Relaxed structures from a DFT study of these cases:
- (cyclopentadienyl)tris(dimethylamido)hafnium adsorbed on a full inhibitor layer of C6H6 (bound by C6H6 → C6H5* + ½ H2; 2.7 per nm²) on bare W(110)
- the reaction HfCp(NMe2)3 → C11H22HfN3* + H* (by C-H scission; HfCp(NMe2)3 = (cyclopentadienyl)tris(dimethylamido)hafnium) at a full inhibitor layer of C6H6 (bound by C6H6 → C6H5* + ½ H2; 2.7 per nm²) on bare W(110)
- the reaction HfCp(NMe2)3 → Hf(C5H5)(NMe2)2* + NMe2* (HfCp(NMe2)3 = (cyclopentadienyl)tris(dimethylamido)hafnium) at a full inhibitor layer of C6H6 (bound by C6H6 → C6H5* + ½ H2; 2.7 per nm²) on bare W(110)
- (cyclopentadienyl)tris(dimethylamido)hafnium adsorbed on a full inhibitor layer of C6H6 (bound by C6H6 → C6H5* + ½ H2; 2.7 per nm²), less one molecule per cell, on bare W(110)
- the reaction HfCp(NMe2)3 → C11H22HfN3* + H* (by C-H scission; HfCp(NMe2)3 = (cyclopentadienyl)tris(dimethylamido)hafnium) at a full inhibitor layer of C6H6 (bound by C6H6 → C6H5* + ½ H2; 2.7 per nm²), less one molecule per cell, on bare W(110)

They can include metastable forms and reference structures, such as a clean host or a free molecule. Learned potentials proposed many of the starting structures, and made any amorphous part.

A slab (C35H43HfN3W84), relaxed in r2SCAN+rVV10 with the first 42 atoms held:
166
Lattice="12.9382 0 0 -5.9863 11.47 0 0 0 30" pbc="T T F"
W 3.862 0.273 6
W 11.586 0.819 6
W 6.373 1.365 6
W 1.159 1.912 6
W 8.883 2.458 6
W 3.669 3.004 6
W -1.545 3.55 6
W 6.179 4.096 6
W 0.965 4.643 6
W 8.69 5.189 6
W 3.476 5.735 6
W -1.738 6.281 6
W 5.986 6.827 6
W 0.772 7.374 6
W 8.497 7.92 6
W 3.283 8.466 6
W -1.931 9.012 6
W 5.793 9.558 6
W 0.579 10.104 6
W -4.635 10.651 6
W 3.09 11.197 6
W 0 0 8.235
W 7.724 0.546 8.235
W 2.51 1.092 8.235
W 10.235 1.639 8.235
W 5.021 2.185 8.235
W -0.193 2.731 8.235
W 7.531 3.277 8.235
W 2.317 3.823 8.235
W 10.042 4.37 8.235
W 4.828 4.916 8.235
W -0.386 5.462 8.235
W 7.338 6.008 8.235
W 2.124 6.554 8.235
W -3.09 7.101 8.235
W 4.635 7.647 8.235
W -0.579 8.193 8.235
W 7.145 8.739 8.235
W 1.931 9.285 8.235
W -3.283 9.832 8.235
W 4.441 10.378 8.235
W -0.772 10.924 8.235
W 6.384 1.332 10.443
W 1.194 1.931 10.432
W 8.671 5.185 10.446
W 3.862 0.284 10.454
W 11.584 0.806 10.47
W 8.884 2.462 10.489
W 3.685 3.017 10.473
W -1.557 3.529 10.467
W 6.17 4.065 10.451
W 0.946 4.654 10.461
W 3.452 5.735 10.503
W -1.747 6.283 10.496
W 5.989 6.819 10.483
W 0.783 7.383 10.487
W 8.505 7.919 10.458
W 3.299 8.462 10.479
W -1.929 9.031 10.478
W 5.802 9.548 10.478
W 0.594 10.102 10.481
W -4.632 10.635 10.479
W 3.09 11.182 10.498
W 0.033 0.098 12.624
W 2.47 1.099 12.6
W 5.07 2.168 12.646
W -0.195 2.729 12.637
W 7.503 3.262 12.622
W -0.451 5.51 12.602
W 7.317 5.999 12.55
W -3.115 7.119 12.59
W -3.275 9.839 12.637
W 7.743 0.596 12.725
W 10.199 1.586 12.744
W 4.836 4.922 12.73
W 2.096 6.563 12.665
W 4.625 7.607 12.697
W 1.91 9.277 12.7
W -0.787 10.927 12.68
W 2.221 3.831 12.751
W 9.958 4.421 12.761
W -0.63 8.162 12.791
W 7.204 8.69 12.771
W 4.49 10.326 12.775
C -1.471 2.948 14.292
C 4.289 3.195 14.299
C 6.462 10.422 14.281
C 0.99 10.934 14.347
C 2.919 2.724 14.567
C -1.746 4.352 14.619
C 8.867 3.623 14.706
H 2.744 1.651 14.805
C 2.341 5.079 14.751
C 5.971 7.812 14.793
C 4.796 8.707 14.782
C 7.578 9.627 14.813
C 1.726 9.755 14.834
C 5.089 10.146 14.813
C -0.404 11.021 14.822
C 10.626 1.921 14.903
C 4.722 4.451 14.914
H -0.918 5.038 14.891
C -1.131 9.797 14.94
C 9.251 2.206 14.968
C 1.941 3.691 14.96
H 7.841 3.879 14.998
C 9.844 4.686 14.971
C 3.748 5.47 14.977
C -0.444 8.519 15.005
C 1.002 8.548 15.016
H 1.594 5.796 15.086
H 5.82 6.774 15.06
C 7.293 8.282 15.087
H -4.445 10.108 15.15
H 5.2 0.47 15.253
H 11.075 1.046 15.347
H -2.15 9.822 15.325
H 2.683 9.895 15.317
H 0.998 3.429 15.421
H 5.667 4.533 15.437
H 9.569 5.625 15.442
H 3.933 8.368 15.352
H 8.555 1.568 15.504
H 8.019 7.603 15.523
H -0.937 7.709 15.53
H 1.511 7.702 15.466
H 3.926 6.37 15.554
H 4.724 10.72 15.664
H 0.739 1.233 15.945
H 3.292 0.675 16.673
C 1.059 0.661 16.805
H 3.433 3.13 17.114
C 2.391 0.35 17.173
H -1.368 3.515 17.151
H 0.47 5.145 17.174
C 0.198 0.043 17.741
H 12.057 0.081 17.73
H 4.963 2.586 17.825
C 4.058 3.188 18.009
H 4.38 4.237 18.104
C -1.088 3.284 18.19
C 0.741 4.808 18.19
H 1.819 4.92 18.309
C -3.639 11.007 18.334
H 11.523 2.263 18.402
N 0.335 3.439 18.42
C -4.993 10.821 18.684
H -1.671 3.953 18.842
H 0.245 5.497 18.892
H -2.779 10.62 18.862
Hf 1.51 1.872 18.996
N 3.332 2.756 19.185
H 7.576 10.263 19.532
H 5.056 2.323 20.337
C 4.128 2.915 20.382
H 4.425 3.965 20.525
N 0.999 1.601 20.951
H -0.266 3.272 21.067
H -3.799 11.358 21.25
H 3.563 2.601 21.26
C 0.085 2.449 21.691
C 1.466 0.511 21.782
H -0.792 1.886 22.046
H -5.346 11.334 22.117
H 0.571 2.879 22.579
H 1.965 0.889 22.687

A slab (C35H43HfN3W84), relaxed in r2SCAN+rVV10 with the first 42 atoms held:
166
Lattice="12.9382 0 0 -5.9863 11.47 0 0 0 30" pbc="T T F"
W 3.862 0.273 6
W 11.586 0.819 6
W 6.373 1.365 6
W 1.159 1.912 6
W 8.883 2.458 6
W 3.669 3.004 6
W -1.545 3.55 6
W 6.179 4.096 6
W 0.965 4.643 6
W 8.69 5.189 6
W 3.476 5.735 6
W -1.738 6.281 6
W 5.986 6.827 6
W 0.772 7.374 6
W 8.497 7.92 6
W 3.283 8.466 6
W -1.931 9.012 6
W 5.793 9.558 6
W 0.579 10.104 6
W -4.635 10.651 6
W 3.09 11.197 6
W 0 0 8.235
W 7.724 0.546 8.235
W 2.51 1.092 8.235
W 10.235 1.639 8.235
W 5.021 2.185 8.235
W -0.193 2.731 8.235
W 7.531 3.277 8.235
W 2.317 3.823 8.235
W 10.042 4.37 8.235
W 4.828 4.916 8.235
W -0.386 5.462 8.235
W 7.338 6.008 8.235
W 2.124 6.554 8.235
W -3.09 7.101 8.235
W 4.635 7.647 8.235
W -0.579 8.193 8.235
W 7.145 8.739 8.235
W 1.931 9.285 8.235
W -3.283 9.832 8.235
W 4.441 10.378 8.235
W -0.772 10.924 8.235
W 6.167 4.076 10.445
W 8.659 5.184 10.434
W 3.86 0.285 10.456
W 11.594 0.808 10.476
W 6.39 1.343 10.455
W 1.184 1.941 10.456
W 8.879 2.457 10.459
W 3.681 3.019 10.478
W -1.551 3.52 10.463
W 0.947 4.65 10.456
W 3.452 5.738 10.5
W -1.744 6.294 10.473
W 5.991 6.815 10.487
W 0.785 7.395 10.487
W 8.503 7.925 10.451
W 3.297 8.46 10.476
W -1.922 9.039 10.485
W 5.807 9.548 10.481
W 0.594 10.109 10.49
W -4.632 10.643 10.483
W 3.092 11.178 10.495
W 0.043 0.121 12.639
W 2.455 1.111 12.63
W 5.069 2.167 12.623
W -0.417 5.499 12.563
W 7.35 5.977 12.567
W -3.102 7.116 12.578
W -3.285 9.863 12.633
W 7.751 0.611 12.745
W 10.213 1.574 12.678
W -0.285 2.803 12.748
W 7.576 3.258 12.704
W 2.191 3.844 12.745
W 9.993 4.397 12.662
W 4.839 4.915 12.721
W 2.113 6.574 12.661
W 4.623 7.6 12.698
W 1.921 9.283 12.709
W -0.79 10.925 12.699
W -0.61 8.182 12.819
W 7.221 8.669 12.752
W 4.515 10.283 12.759
H -1.48 6.767 13.682
C 11.088 3.011 14.318
C 4.314 3.188 14.297
C 6.5 10.407 14.285
C 0.975 10.931 14.336
C 2.939 2.719 14.534
C 10.269 4.203 14.741
H 2.773 1.641 14.777
C 10.527 1.75 14.825
C 8.807 4.013 14.785
C 2.353 5.072 14.755
C 6.005 7.782 14.829
C 4.839 8.677 14.796
C 7.627 9.588 14.769
C 1.756 9.786 14.838
C 5.128 10.119 14.806
C 9.117 1.566 14.924
C 8.19 2.699 14.899
C 1.951 3.68 14.944
C 4.737 4.439 14.918
C -0.4 11.03 14.85
C 3.761 5.457 14.988
C 1.054 8.573 15.048
C -1.095 9.801 15.026
H 1.602 5.796 15.069
H 5.848 6.743 15.088
C 7.337 8.242 15.064
C -0.388 8.546 15.077
H -4.367 10.049 15.054
H 5.192 0.488 15.25
H 11.21 0.994 15.179
H 8.241 4.847 15.196
H -2.225 4.997 15.338
H 2.716 9.95 15.312
H 8.764 0.652 15.386
H 0.992 3.4 15.363
H 5.715 4.545 15.375
H 3.967 8.348 15.361
H -2.117 9.805 15.401
H 7.291 2.612 15.505
H 8.083 7.554 15.452
H 1.58 7.73 15.486
H 3.941 6.364 15.554
H -0.867 7.722 15.586
H 4.741 10.707 15.64
H 0.564 0.394 16.292
H -3.712 11.436 16.55
H 1.745 1.636 16.7
H 4.686 2.483 16.794
H -0.256 5.208 16.809
C 1.448 0.594 16.911
H -1.732 3.489 16.898
C -0.992 2.899 17.428
H 4.024 1.022 17.546
H 1.363 5.073 17.515
H 11.776 1.837 17.564
C 4.389 2.03 17.749
C 0.306 4.861 17.682
H 4.177 4.689 17.838
N 0.114 3.428 17.882
H 6.818 10.262 18.095
N 1.198 0.401 18.334
H 5.29 1.937 18.371
N 3.377 2.829 18.421
H -4.437 9.799 18.351
H -0.032 5.417 18.562
C -5.205 10.528 18.643
C 3.898 4.142 18.749
Hf 1.538 2.235 19.032
H 3.153 4.746 19.278
H 4.792 4.078 19.387
H -5.393 10.421 19.712
H -0.875 3.432 20.728
H 12.348 0.778 20.921
C 0.042 2.907 20.95
C 0.191 1.51 21.058
H 1.525 4.562 21.147
C 1.313 3.503 21.159
C 1.557 1.235 21.324
H 1.996 0.256 21.445
C 2.248 2.468 21.399
H 3.303 2.597 21.584

A slab (C35H43HfN3W84), relaxed in r2SCAN+rVV10 with the first 42 atoms held:
166
Lattice="12.9382 0 0 -5.9863 11.47 0 0 0 30" pbc="T T F"
W 3.862 0.273 6
W 11.586 0.819 6
W 6.373 1.365 6
W 1.159 1.912 6
W 8.883 2.458 6
W 3.669 3.004 6
W -1.545 3.55 6
W 6.179 4.096 6
W 0.965 4.643 6
W 8.69 5.189 6
W 3.476 5.735 6
W -1.738 6.281 6
W 5.986 6.827 6
W 0.772 7.374 6
W 8.497 7.92 6
W 3.283 8.466 6
W -1.931 9.012 6
W 5.793 9.558 6
W 0.579 10.104 6
W -4.635 10.651 6
W 3.09 11.197 6
W 0 0 8.235
W 7.724 0.546 8.235
W 2.51 1.092 8.235
W 10.235 1.639 8.235
W 5.021 2.185 8.235
W -0.193 2.731 8.235
W 7.531 3.277 8.235
W 2.317 3.823 8.235
W 10.042 4.37 8.235
W 4.828 4.916 8.235
W -0.386 5.462 8.235
W 7.338 6.008 8.235
W 2.124 6.554 8.235
W -3.09 7.101 8.235
W 4.635 7.647 8.235
W -0.579 8.193 8.235
W 7.145 8.739 8.235
W 1.931 9.285 8.235
W -3.283 9.832 8.235
W 4.441 10.378 8.235
W -0.772 10.924 8.235
W 6.169 4.075 10.447
W 8.658 5.183 10.437
W 3.859 0.286 10.456
W 11.595 0.809 10.476
W 6.391 1.346 10.456
W 1.185 1.94 10.457
W 8.881 2.457 10.457
W 3.682 3.019 10.479
W -1.55 3.519 10.461
W 0.947 4.649 10.456
W 3.452 5.737 10.501
W -1.742 6.296 10.471
W 5.992 6.815 10.487
W 0.785 7.394 10.486
W 8.502 7.925 10.451
W 3.298 8.46 10.476
W -1.923 9.038 10.484
W 5.807 9.549 10.482
W 0.593 10.107 10.485
W -4.632 10.643 10.484
W 3.094 11.178 10.491
W 0.039 0.123 12.642
W 2.456 1.112 12.629
W 5.073 2.169 12.627
W 9.999 4.401 12.649
W -0.417 5.5 12.563
W 7.35 5.973 12.568
W -3.102 7.122 12.576
W -3.286 9.864 12.634
W 7.75 0.598 12.721
W 10.203 1.581 12.684
W -0.29 2.801 12.75
W 7.577 3.257 12.724
W 2.19 3.844 12.744
W 4.838 4.915 12.724
W 2.113 6.573 12.66
W 4.625 7.6 12.697
W 1.921 9.279 12.706
W -0.793 10.925 12.693
W -0.608 8.184 12.821
W 7.22 8.67 12.756
W 4.513 10.29 12.76
H -1.478 6.772 13.681
C 11.085 3.022 14.323
C 4.316 3.191 14.302
C 6.492 10.414 14.289
C 0.978 10.936 14.325
C 2.941 2.719 14.533
C 10.3 4.236 14.74
H 2.777 1.64 14.776
C 10.483 1.779 14.832
C 8.843 4.095 14.825
C 2.349 5.071 14.757
C 5.994 7.789 14.825
C 4.828 8.686 14.795
C 7.616 9.594 14.775
C 1.755 9.792 14.832
C 5.119 10.127 14.808
C -0.397 11.043 14.839
C 9.068 1.646 14.93
C 8.18 2.811 14.925
C 1.95 3.678 14.943
C 4.734 4.443 14.923
C 3.755 5.458 14.994
C 1.049 8.582 15.048
C -1.098 9.816 15.015
H 1.596 5.792 15.072
H 5.836 6.75 15.084
C 7.326 8.248 15.067
C -0.393 8.559 15.076
H -4.377 10.052 15.062
H 5.204 0.502 15.244
H 11.141 1.003 15.19
H 8.302 4.958 15.209
H -2.16 5.046 15.287
H 2.712 9.959 15.31
H 8.681 0.74 15.381
H 0.992 3.394 15.361
H 5.713 4.556 15.375
H 3.955 8.356 15.357
H -2.119 9.824 15.391
H 7.279 2.749 15.533
H 8.069 7.56 15.46
H 1.572 7.737 15.488
H 3.933 6.366 15.558
H -0.874 7.74 15.592
H 4.729 10.713 15.641
H 0.545 0.396 16.297
H -3.729 11.436 16.544
H 1.731 1.637 16.693
H 4.695 2.464 16.784
H -0.241 5.226 16.798
C 1.435 0.595 16.909
H -1.73 3.514 16.887
C -0.989 2.916 17.407
H 4.01 1.009 17.529
H 11.774 1.854 17.537
H 1.371 5.087 17.521
C 4.388 2.011 17.736
C 0.313 4.873 17.674
H 4.222 4.67 17.831
N 0.119 3.439 17.862
H 6.807 10.272 18.118
N 1.196 0.407 18.336
H 5.287 1.904 18.362
N 3.386 2.823 18.408
H -4.447 9.804 18.357
H -0.035 5.422 18.556
C 3.926 4.128 18.74
C -5.209 10.537 18.654
Hf 1.54 2.246 19.015
H 3.188 4.744 19.264
H 4.815 4.048 19.384
H -5.385 10.435 19.725
H -0.87 3.466 20.699
H 12.35 0.813 20.921
C 0.047 2.942 20.926
C 0.194 1.546 21.049
C 1.319 3.537 21.129
H 1.533 4.596 21.106
C 1.559 1.27 21.318
H 1.996 0.292 21.449
C 2.252 2.503 21.38
H 3.308 2.632 21.563

A slab (C35H43HfN3W84, net moment 0.6 μB), relaxed in r2SCAN+rVV10 with the first 42 atoms held:
166
Lattice="12.9382 0 0 -5.9863 11.47 0 0 0 30" pbc="T T F"
W 3.862 0.273 6
W 11.586 0.819 6
W 6.373 1.365 6
W 1.159 1.912 6
W 8.883 2.458 6
W 3.669 3.004 6
W -1.545 3.55 6
W 6.179 4.096 6
W 0.965 4.643 6
W 8.69 5.189 6
W 3.476 5.735 6
W -1.738 6.281 6
W 5.986 6.827 6
W 0.772 7.374 6
W 8.497 7.92 6
W 3.283 8.466 6
W -1.931 9.012 6
W 5.793 9.558 6
W 0.579 10.104 6
W -4.635 10.651 6
W 3.09 11.197 6
W 0 0 8.235
W 7.724 0.546 8.235
W 2.51 1.092 8.235
W 10.235 1.639 8.235
W 5.021 2.185 8.235
W -0.193 2.731 8.235
W 7.531 3.277 8.235
W 2.317 3.823 8.235
W 10.042 4.37 8.235
W 4.828 4.916 8.235
W -0.386 5.462 8.235
W 7.338 6.008 8.235
W 2.124 6.554 8.235
W -3.09 7.101 8.235
W 4.635 7.647 8.235
W -0.579 8.193 8.235
W 7.145 8.739 8.235
W 1.931 9.285 8.235
W -3.283 9.832 8.235
W 4.441 10.378 8.235
W -0.772 10.924 8.235
W 6.169 4.075 10.447
W 8.658 5.184 10.436
W 3.86 0.286 10.456
W 11.595 0.809 10.475
W 6.391 1.345 10.456
W 1.185 1.941 10.456
W 8.881 2.457 10.458
W 3.682 3.018 10.479
W -1.55 3.52 10.46
W 0.947 4.65 10.457
W 3.452 5.737 10.501
W -1.743 6.295 10.472
W 5.992 6.815 10.487
W 0.785 7.394 10.486
W 8.502 7.925 10.451
W 3.297 8.459 10.476
W -1.923 9.038 10.484
W 5.807 9.548 10.48
W 0.594 10.107 10.486
W -4.632 10.644 10.484
W 3.094 11.177 10.492
W 0.04 0.124 12.639
W 2.455 1.112 12.63
W 5.072 2.169 12.628
W -0.416 5.501 12.564
W 7.35 5.974 12.568
W -3.102 7.122 12.577
W -3.286 9.864 12.634
W 7.752 0.6 12.727
W 10.204 1.58 12.68
W -0.289 2.802 12.747
W 7.577 3.257 12.721
W 2.19 3.843 12.749
W 9.998 4.402 12.651
W 4.836 4.915 12.72
W 2.113 6.573 12.663
W 4.624 7.6 12.697
W 1.92 9.281 12.708
W -0.792 10.926 12.694
W -0.61 8.184 12.82
W 7.219 8.671 12.754
W 4.514 10.288 12.759
H -1.479 6.773 13.681
C 11.089 3.024 14.31
C 4.303 3.195 14.294
C 6.49 10.413 14.281
C 0.979 10.933 14.326
C 2.931 2.721 14.543
C 10.3 4.231 14.738
H 2.767 1.645 14.794
C 10.502 1.777 14.827
C 8.844 4.079 14.822
C 2.343 5.073 14.761
C 5.998 7.791 14.82
C 4.83 8.686 14.793
C 7.616 9.599 14.772
C 1.756 9.789 14.835
C 5.119 10.127 14.806
C -0.397 11.04 14.84
C 9.088 1.631 14.929
C 8.192 2.789 14.922
C 4.728 4.446 14.916
C 1.944 3.682 14.951
C 3.751 5.461 14.992
C -1.097 9.813 15.016
H 1.592 5.794 15.082
H 5.842 6.752 15.082
C 7.328 8.253 15.066
C -0.391 8.556 15.077
C 1.05 8.58 15.054
H -4.382 10.064 15.064
H 11.169 1.014 15.197
H 8.298 4.936 15.214
H 5.207 0.496 15.255
H -2.164 5.029 15.304
H 2.715 9.956 15.309
H 8.71 0.725 15.388
H 0.991 3.402 15.385
H 5.702 4.548 15.382
H 3.96 8.354 15.357
H -2.117 9.821 15.395
H 7.29 2.72 15.528
H 8.071 7.568 15.464
H 1.572 7.737 15.496
H 3.931 6.367 15.559
H -0.873 7.736 15.591
H 4.734 10.715 15.64
H 0.378 0.351 16.432
H -0.24 5.106 16.637
H -3.878 11.442 16.611
H 1.549 1.638 16.709
H 4.609 2.515 16.806
C 1.291 0.603 16.986
H 10.992 3.496 17.116
H 3.874 1.082 17.542
C -1.178 2.925 17.627
C 0.162 4.879 17.631
H 1.222 5.139 17.631
H 11.592 1.875 17.835
C 4.272 2.076 17.754
H 4.113 4.749 17.787
N -0.008 3.464 17.939
H 6.771 10.299 18.349
N 1.127 0.476 18.429
H 5.156 1.951 18.397
N 3.274 2.913 18.399
H -0.359 5.506 18.364
H -4.459 9.883 18.502
C 3.824 4.219 18.706
C -5.222 10.608 18.818
Hf 1.446 2.34 19.071
H 3.095 4.845 19.23
H 4.719 4.145 19.342
H -5.332 10.538 19.9
H -0.917 3.518 20.841
C 0.02 3.019 21.04
H 12.374 0.877 21.085
H 1.471 4.71 21.134
C 0.206 1.629 21.17
C 1.284 3.647 21.179
C 1.588 1.39 21.385
C 2.252 2.639 21.404
H 2.054 0.424 21.509
H 3.311 2.794 21.541

A slab (C29H38HfN3W84), relaxed in r2SCAN+rVV10 with the first 42 atoms held:
155
Lattice="12.9382 0 0 -5.9863 11.47 0 0 0 27.5" pbc="T T F"
W 3.862 0.273 6
W 11.586 0.819 6
W 6.373 1.365 6
W 1.159 1.912 6
W 8.883 2.458 6
W 3.669 3.004 6
W -1.545 3.55 6
W 6.179 4.096 6
W 0.965 4.643 6
W 8.69 5.189 6
W 3.476 5.735 6
W -1.738 6.281 6
W 5.986 6.827 6
W 0.772 7.374 6
W 8.497 7.92 6
W 3.283 8.466 6
W -1.931 9.012 6
W 5.793 9.558 6
W 0.579 10.104 6
W -4.635 10.651 6
W 3.09 11.197 6
W 0 0 8.235
W 7.724 0.546 8.235
W 2.51 1.092 8.235
W 10.235 1.639 8.235
W 5.021 2.185 8.235
W -0.193 2.731 8.235
W 7.531 3.277 8.235
W 2.317 3.823 8.235
W 10.042 4.37 8.235
W 4.828 4.916 8.235
W -0.386 5.462 8.235
W 7.338 6.008 8.235
W 2.124 6.554 8.235
W -3.09 7.101 8.235
W 4.635 7.647 8.235
W -0.579 8.193 8.235
W 7.145 8.739 8.235
W 1.931 9.285 8.235
W -3.283 9.832 8.235
W 4.441 10.378 8.235
W -0.772 10.924 8.235
W 3.859 0.29 10.45
W 6.384 1.334 10.443
W 1.194 1.925 10.443
W 8.673 5.188 10.447
W 8.505 7.921 10.443
W 11.591 0.8 10.474
W 8.884 2.463 10.489
W 3.685 3.022 10.481
W -1.552 3.528 10.47
W 6.169 4.064 10.455
W 0.949 4.647 10.467
W 3.456 5.741 10.512
W -1.744 6.278 10.491
W 5.981 6.816 10.48
W 0.782 7.381 10.484
W 3.297 8.468 10.49
W -1.934 9.028 10.475
W 5.79 9.537 10.466
W 0.595 10.1 10.477
W -4.633 10.64 10.477
W 3.091 11.186 10.504
W 7.32 6.011 12.541
W 0.015 0.045 12.594
W 2.468 1.086 12.602
W -0.192 2.707 12.645
W 7.504 3.27 12.619
W -0.447 5.501 12.603
W -3.123 7.128 12.598
W -3.269 9.824 12.63
W 7.731 0.596 12.729
W 10.199 1.604 12.744
W 5.063 2.167 12.651
W 2.089 6.563 12.651
W 4.646 7.628 12.739
W 7.181 8.711 12.711
W 1.881 9.278 12.712
W -0.798 10.934 12.658
W 2.235 3.827 12.778
W 9.962 4.429 12.762
W 4.844 4.936 12.753
W -0.634 8.154 12.789
W 4.471 10.368 12.766
C -1.485 2.956 14.292
C 4.324 3.19 14.322
C 0.932 10.934 14.348
C 6.251 10.403 14.549
C 2.951 2.747 14.628
C -1.744 4.36 14.623
C 8.851 3.67 14.705
C 5.945 8.058 14.735
C 2.433 5.119 14.751
C 4.593 8.728 14.758
C 6.998 9.12 14.814
C 1.614 9.715 14.83
C -1.256 9.86 14.835
C -0.471 11.066 14.792
H 2.76 1.688 14.897
C 10.586 1.94 14.892
C 9.209 2.243 14.943
C 4.793 4.436 14.928
H -0.908 5.041 14.889
C 4.793 10.21 14.885
H 6.751 11.34 14.864
C 2.004 3.748 15.003
H 7.834 3.949 15.001
C 9.851 4.711 14.971
C 3.853 5.488 14.975
C 0.826 8.539 15.013
C -0.61 8.556 14.986
H 1.701 5.865 15.059
H 5.154 0.513 15.242
H 6.1 7.086 15.183
H -2.291 9.921 15.188
H 3.751 8.279 15.272
H 11.012 1.092 15.401
H 1.042 3.513 15.44
H 5.752 4.506 15.426
H 9.588 5.66 15.424
H 7.89 9.055 15.429
H 2.522 9.81 15.408
H 8.505 1.613 15.48
H 1.296 7.675 15.471
H -1.141 7.779 15.523
H 4.193 10.841 15.539
H 4.06 6.371 15.568
H 7.936 6.965 16.109
Hf 5.8 9.399 16.935
H -4.096 11.425 16.921
H -0.04 1.532 16.985
C 7.769 6.836 17.181
H 7.423 5.803 17.344
N 6.889 10.979 17.62
H 11.368 0.986 17.683
H 8.749 6.923 17.678
N 6.833 7.808 17.694
H 2.432 7.928 17.701
H -4.28 9.839 17.704
H 2.169 10.359 17.728
C -4.604 10.882 17.736
C 12.453 0.887 17.76
N 4.009 9.327 17.915
H 3.59 11.392 17.921
H 4.033 7.223 18.009
C 3.143 10.443 18.232
C 3.377 8.065 18.25
H -0.186 1.295 18.737
H -4.252 11.316 18.682
C 6.704 7.684 19.139
H 3.139 8.004 19.323
H 2.952 10.512 19.313
H 6.328 6.692 19.428
H 6.008 8.43 19.535
H 7.671 7.833 19.64

A slab (C29H38HfN3W84), relaxed in r2SCAN+rVV10 with the first 42 atoms held:
155
Lattice="12.9382 0 0 -5.9863 11.47 0 0 0 27.5" pbc="T T F"
W 3.862 0.273 6
W 11.586 0.819 6
W 6.373 1.365 6
W 1.159 1.912 6
W 8.883 2.458 6
W 3.669 3.004 6
W -1.545 3.55 6
W 6.179 4.096 6
W 0.965 4.643 6
W 8.69 5.189 6
W 3.476 5.735 6
W -1.738 6.281 6
W 5.986 6.827 6
W 0.772 7.374 6
W 8.497 7.92 6
W 3.283 8.466 6
W -1.931 9.012 6
W 5.793 9.558 6
W 0.579 10.104 6
W -4.635 10.651 6
W 3.09 11.197 6
W 0 0 8.235
W 7.724 0.546 8.235
W 2.51 1.092 8.235
W 10.235 1.639 8.235
W 5.021 2.185 8.235
W -0.193 2.731 8.235
W 7.531 3.277 8.235
W 2.317 3.823 8.235
W 10.042 4.37 8.235
W 4.828 4.916 8.235
W -0.386 5.462 8.235
W 7.338 6.008 8.235
W 2.124 6.554 8.235
W -3.09 7.101 8.235
W 4.635 7.647 8.235
W -0.579 8.193 8.235
W 7.145 8.739 8.235
W 1.931 9.285 8.235
W -3.283 9.832 8.235
W 4.441 10.378 8.235
W -0.772 10.924 8.235
W 3.859 0.289 10.449
W 6.384 1.334 10.443
W 1.194 1.925 10.441
W 8.673 5.187 10.449
W 8.505 7.92 10.444
W 11.59 0.802 10.472
W 8.884 2.463 10.49
W 3.685 3.023 10.48
W -1.553 3.527 10.471
W 6.169 4.065 10.455
W 0.949 4.647 10.467
W 3.457 5.742 10.515
W -1.744 6.278 10.491
W 5.982 6.816 10.482
W 0.782 7.382 10.485
W 3.298 8.466 10.491
W -1.934 9.028 10.474
W 5.791 9.536 10.465
W 0.594 10.1 10.475
W -4.633 10.64 10.476
W 3.09 11.187 10.501
W 7.321 6.012 12.543
W 0.014 0.048 12.589
W 2.468 1.086 12.6
W -0.193 2.709 12.648
W 7.502 3.269 12.618
W -0.449 5.5 12.603
W -3.123 7.127 12.597
W -3.269 9.824 12.631
W 7.734 0.594 12.729
W 5.063 2.166 12.651
W 2.087 6.564 12.651
W 7.181 8.717 12.714
W 1.885 9.279 12.709
W -0.797 10.932 12.657
W 10.201 1.601 12.753
W 2.234 3.826 12.775
W 9.963 4.424 12.766
W 4.847 4.935 12.757
W 4.649 7.625 12.753
W -0.636 8.155 12.789
W 4.464 10.368 12.752
C -1.482 2.962 14.299
C 4.326 3.184 14.325
C 0.935 10.93 14.346
C 6.247 10.392 14.528
C 2.951 2.746 14.624
C -1.754 4.364 14.635
C 8.852 3.649 14.703
C 2.433 5.117 14.742
C 5.975 8.054 14.772
C 4.614 8.697 14.793
C 7.011 9.122 14.816
C 1.618 9.713 14.83
C -1.25 9.844 14.817
C -0.47 11.058 14.786
H 6.725 11.347 14.82
H 2.759 1.686 14.889
C 10.602 1.934 14.906
C 9.221 2.226 14.949
C 4.793 4.43 14.929
H -0.924 5.05 14.903
C 4.793 10.184 14.866
C 2.003 3.747 14.997
H 7.827 3.916 14.987
C 9.836 4.703 14.977
C 3.854 5.485 14.965
H 1.701 5.866 15.047
C -0.596 8.545 14.988
C 0.839 8.539 15.028
H 6.166 7.081 15.204
H -2.286 9.898 15.17
H 5.157 0.496 15.255
H 3.778 8.252 15.32
H 11.04 1.103 15.441
H 1.039 3.515 15.433
H 5.753 4.503 15.424
H 9.554 5.65 15.426
H 7.908 9.052 15.426
H 2.543 9.809 15.378
H 8.519 1.596 15.487
H 1.315 7.681 15.494
H -1.125 7.769 15.528
H 4.209 10.829 15.519
H 4.056 6.37 15.557
H -4.456 10.951 16.336
H 0.947 1.141 16.505
C 1.081 0.187 17.04
Hf 5.837 9.473 16.966
H 7.249 6.001 17.094
H 5.539 6.417 17.319
H 3.451 11.39 17.37
H 2.147 10.218 17.619
N 6.777 11.166 17.576
C 6.542 6.556 17.735
H 1.812 0.364 17.842
H -3.959 7.624 17.815
N 6.886 7.957 17.841
H 12.005 1.62 18.038
N 4.102 9.489 18.037
C 3.12 10.558 18
C 8.204 8.117 18.425
C 12.22 0.656 18.523
H -4.478 9.173 18.515
H 2.712 7.978 18.561
H 6.553 6.065 18.72
C 3.65 8.428 18.919
H 11.3 0.281 18.971
H 4.401 7.643 19.001
H 2.953 10.967 19.008
H -0.003 0.85 19.334
H 8.254 7.671 19.428
H 3.458 8.812 19.931
